Relaxed structures: GaAs0.0625Sb0.9375/AlAs on In0.486Ga0.514As(110)

Each layer is strained to the substrate's lattice, and an alloy is one quasirandom cell.

Bulk GaAs0.0625Sb0.9375, strained in its (110) plane (GaAs0.0625Sb0.9375), relaxed in r2SCAN+rVV10:
{"group": "Pmm2", "cell": {"a": 8.292, "b": 8.806, "c": 11.726}, "sites": [["As", "1d", 0.5, 0.5, 0.877], ["Ga", "2e", 0.2511, 0, 0.7474], ["Ga", "2e", 0.2518, 0, 0.2452], ["Ga", "2f", 0.2498, 0.5, 0.2473], ["Ga", "2f", 0.2617, 0.5, 0.7545], ["Ga", "2g", 0, 0.2503, 0.9973], ["Ga", "2g", 0, 0.2516, 0.4998], ["Ga", "2h", 0.5, 0.2499, 0.4975], ["Ga", "2h", 0.5, 0.2615, 0.9909], ["Sb", "1a", 0, 0, 0.3772], ["Sb", "1a", 0, 0, 0.8772], ["Sb", "1b", 0, 0.5, 0.3778], ["Sb", "1b", 0, 0.5, 0.8771], ["Sb", "1c", 0.5, 0, 0.3774], ["Sb", "1c", 0.5, 0, 0.8787], ["Sb", "1d", 0.5, 0.5, 0.3775], ["Sb", "4i", 0.252, 0.2519, 0.6298], ["Sb", "4i", 0.2522, 0.2519, 0.1252]]}

Bulk AlAs, strained in its (110) plane (AlAs), relaxed in r2SCAN+rVV10:
{"group": "Imm2", "cell": {"a": 3.937, "b": 4.146, "c": 5.863}, "sites": [["Al", "2a", 0, 0, 0.2531], ["As", "2b", 0, 0.5, 0.4969]]}

A superlattice of the two layers (32 Al, 34 As, 32 Ga and 30 Sb atoms), relaxed in r2SCAN:
128
Lattice="8.2915 0 0 0 11.726 0 0 0 33.3599" pbc="T T T"
Ga 4.146 0.093 1.038
Ga 0 5.952 1.03
Sb 2.053 4.363 1.097
Sb 6.238 4.363 1.097
Ga 4.146 5.914 1.068
Sb 2.053 10.287 1.1
Sb 6.238 10.287 1.1
Ga 0 0.169 1.161
As 0 1.489 3.279
Sb 4.146 1.481 3.267
Ga 1.978 2.935 3.302
Ga 6.314 2.935 3.302
Sb 0 7.34 3.263
Sb 4.146 7.333 3.275
Ga 2.076 8.878 3.3
Ga 6.216 8.878 3.3
Ga 0 0.148 5.382
Ga 4.146 0.078 5.48
Sb 2.054 4.384 5.491
Sb 6.237 4.384 5.491
Ga 0 5.942 5.481
Ga 4.146 5.908 5.474
Sb 2.055 10.299 5.488
Sb 6.236 10.299 5.488
Sb 0 1.459 7.691
Sb 4.146 1.481 7.692
Ga 2.062 3.001 7.707
Ga 6.23 3.001 7.707
Sb 0 7.342 7.692
Sb 4.146 7.344 7.691
Ga 2.058 8.893 7.707
Ga 6.233 8.893 7.707
Ga 4.146 0.074 9.901
Sb 2.055 4.383 9.927
Sb 6.236 4.383 9.927
Ga 0 5.937 9.899
Ga 4.146 5.907 9.907
Sb 2.055 10.297 9.93
Sb 6.236 10.297 9.93
Ga 0 0.147 9.998
As 0 1.49 12.088
Sb 4.146 1.485 12.1
Ga 1.977 2.926 12.119
Ga 6.314 2.926 12.119
Sb 0 7.343 12.103
Sb 4.146 7.335 12.095
Ga 2.076 8.871 12.122
Ga 6.216 8.871 12.122
Ga 0 0.167 14.182
Ga 4.146 0.092 14.306
Sb 2.052 4.379 14.322
Sb 6.24 4.379 14.322
Ga 4.146 5.906 14.279
Ga 0 5.951 14.311
Sb 2.053 10.306 14.315
Sb 6.239 10.306 14.315
Sb 0 1.457 16.485
Sb 4.146 1.469 16.533
Sb 0 7.33 16.531
Sb 4.146 7.33 16.489
Ga 2.067 3.03 16.577
Ga 6.224 3.03 16.577
Ga 2.066 8.905 16.554
Ga 6.226 8.905 16.554
As 2.075 4.392 18.63
As 6.217 4.392 18.63
As 2.075 10.244 18.625
As 6.217 10.244 18.625
Al 0 11.62 18.643
Al 0 5.765 18.672
Al 4.146 5.776 18.653
Al 4.146 11.625 18.668
As 0 1.445 20.57
As 4.146 1.447 20.589
Al 2.074 2.861 20.565
Al 6.218 2.861 20.565
As 0 7.311 20.592
As 4.146 7.311 20.585
Al 2.073 8.723 20.568
Al 6.219 8.723 20.568
As 2.072 4.375 22.53
As 6.219 4.375 22.53
Al 0 5.804 22.549
Al 4.146 5.804 22.545
As 2.073 10.241 22.529
As 6.219 10.241 22.529
Al 0 11.67 22.54
Al 4.146 11.669 22.548
As 0 1.446 24.512
As 4.146 1.448 24.511
Al 2.073 2.876 24.501
Al 6.219 2.876 24.501
As 0 7.311 24.512
As 4.146 7.311 24.511
Al 2.072 8.741 24.501
Al 6.219 8.741 24.501
As 2.072 4.378 26.467
As 6.219 4.378 26.467
Al 0 5.807 26.476
Al 4.146 5.808 26.479
As 2.073 10.243 26.468
As 6.219 10.243 26.468
Al 0 11.673 26.485
Al 4.146 11.672 26.477
As 4.146 1.444 28.447
Al 2.074 2.873 28.433
Al 6.218 2.873 28.433
As 0 7.308 28.444
Al 2.072 8.736 28.431
Al 6.219 8.736 28.431
As 0 1.441 28.467
As 4.146 7.308 28.45
As 2.075 4.382 30.389
As 6.217 4.382 30.389
Al 0 5.791 30.404
Al 4.146 5.8 30.42
As 2.075 10.236 30.393
As 6.217 10.236 30.393
Al 0 11.648 30.437
Al 4.146 11.652 30.407
As 4.146 1.453 32.341
Al 2.069 2.826 32.302
Al 6.222 2.826 32.302
As 0 7.316 32.342
Al 2.067 8.7 32.324
Al 6.225 8.7 32.324
As 0 1.448 32.386
As 4.146 7.312 32.381
